Relaxed crystal structures

Sc3AlN2 (P63/mmc), relaxed in HSE06:
{"group": "P6_3/mmc", "cell": {"a": 3.194, "c": 19.634}, "sites": [["Sc", "2a", 0, 0, 0], ["Sc", "4f", "1/3", "2/3", 0.1273], ["Al", "2b", 0, 0, 0.25], ["N", "4f", "1/3", "2/3", 0.5678]]}
